Relaxed point defects in Sc8AuPd5RuCu (P4/nmm)

Each is one defect in a periodic cell, named by the atoms that it adds and removes. Nearby atoms may have rearranged, and its site needn't be the most stable one. Unless it was free, the lattice is the bulk crystal's, which may come from another functional.

One interstitial H atom (Au8Cu8HPd40Ru8Sc64, net moment 4.3 μB), relaxed in r2SCAN with the lattice free:
129
Lattice="6.5636 0 0 6.5636 6.5636 0 -16.4089 -16.4089 52.9163" pbc="T T T"
H 7.383 2.461 -0.005
Sc 4.102 0.825 1.169
Sc 7.383 0.825 1.166
Sc 4.102 4.097 1.169
Sc 7.383 4.096 1.166
Au 2.463 -0.821 2.881
Au 5.74 -0.821 2.881
Au 2.472 2.461 2.932
Au 5.731 2.461 2.932
Sc 0.82 0.811 4.677
Sc 4.102 0.81 4.686
Sc 7.383 4.111 4.677
Sc 10.665 4.111 4.686
Pd -0.816 -0.821 6.346
Pd 2.456 -0.821 6.346
Pd 5.748 2.461 6.305
Pd 9.018 2.461 6.305
Sc -2.462 -2.466 8.002
Sc 0.82 -2.466 8.004
Sc 4.102 0.824 8.002
Sc 7.383 0.824 8.004
Pd 2.462 -0.821 9.648
Pd 5.741 -0.821 9.648
Pd 2.463 2.461 9.655
Pd 5.741 2.461 9.655
Sc 0.82 -2.461 11.31
Sc 4.102 -2.461 11.311
Sc 0.82 0.819 11.31
Sc 4.102 0.819 11.311
Pd -0.82 -0.821 12.976
Pd 2.46 -0.821 12.976
Pd 2.461 2.461 12.982
Pd 5.743 2.461 12.982
Sc -2.462 -2.461 14.629
Sc 0.82 -2.461 14.629
Sc 0.82 0.819 14.629
Sc 4.102 0.819 14.629
Pd -4.103 -4.103 16.3
Pd -0.821 -4.103 16.3
Pd -0.821 -0.821 16.299
Pd 2.461 -0.821 16.299
Sc -2.462 -2.462 17.929
Sc 0.82 -2.461 17.928
Sc 0.82 0.819 17.928
Sc 4.102 0.82 17.929
Pd -0.819 -4.103 19.54
Pd 2.459 -4.103 19.54
Pd -0.82 -0.821 19.542
Pd 2.459 -0.821 19.542
Sc -5.744 -5.744 21.278
Sc -2.462 -5.743 21.277
Sc -2.462 -2.462 21.277
Sc 0.82 -2.462 21.278
Ru -4.103 -4.103 22.783
Ru -0.821 -4.103 22.783
Ru -0.821 -0.821 22.783
Ru 2.461 -0.821 22.783
Sc -5.744 -5.744 24.312
Sc -2.462 -5.743 24.312
Sc -2.462 -2.462 24.312
Sc 0.82 -2.462 24.312
Cu -7.385 -7.385 25.869
Cu -4.103 -7.385 25.869
Cu -4.103 -4.103 25.868
Cu -0.821 -4.103 25.868
Cu -5.744 -5.744 27.038
Cu -2.462 -5.744 27.038
Cu -2.462 -2.462 27.038
Cu 0.82 -2.462 27.038
Sc -7.385 -7.385 28.595
Sc -4.103 -7.385 28.595
Sc -4.103 -4.103 28.595
Sc -0.821 -4.103 28.595
Ru -9.025 -9.026 30.124
Ru -5.744 -9.026 30.123
Ru -5.744 -5.743 30.123
Ru -2.462 -5.744 30.124
Sc -7.385 -7.385 31.629
Sc -4.103 -7.385 31.629
Sc -4.103 -4.103 31.63
Sc -0.821 -4.103 31.63
Pd -5.744 -9.024 33.365
Pd -2.462 -9.024 33.367
Pd -5.744 -5.745 33.365
Pd -2.462 -5.745 33.367
Sc -10.667 -10.666 34.978
Sc -7.384 -10.666 34.978
Sc -7.384 -7.385 34.979
Sc -4.103 -7.385 34.979
Pd -9.025 -9.026 36.607
Pd -5.744 -9.026 36.608
Pd -5.744 -5.743 36.608
Pd -2.462 -5.744 36.607
Sc -10.667 -10.666 38.278
Sc -7.384 -10.666 38.278
Sc -7.384 -7.385 38.278
Sc -4.103 -7.385 38.278
Pd -12.307 -12.308 39.931
Pd -9.025 -12.307 39.925
Pd -9.025 -9.025 39.925
Pd -5.744 -9.025 39.931
Sc -7.384 -10.666 41.596
Sc -4.103 -10.666 41.596
Sc -7.384 -7.385 41.597
Sc -4.103 -7.385 41.597
Pd -9.025 -12.305 43.251
Pd -5.744 -12.306 43.259
Pd -9.025 -9.027 43.251
Pd -5.744 -9.027 43.259
Sc -10.663 -10.666 44.905
Sc -7.388 -10.666 44.905
Sc -4.098 -7.385 44.902
Sc -0.825 -7.385 44.902
Pd -12.307 -12.312 46.561
Pd -9.025 -12.313 46.602
Pd -5.744 -9.02 46.561
Pd -2.462 -9.02 46.602
Sc -13.939 -13.948 48.23
Sc -10.675 -13.948 48.23
Sc -7.375 -10.666 48.22
Sc -4.113 -10.666 48.22
Au -9.025 -12.296 49.974
Au -5.744 -12.305 50.026
Au -9.025 -9.037 49.974
Au -5.744 -9.028 50.026
Sc -10.661 -13.948 51.741
Sc -7.39 -13.948 51.741
Sc -10.662 -10.666 51.738
Sc -7.389 -10.666 51.738
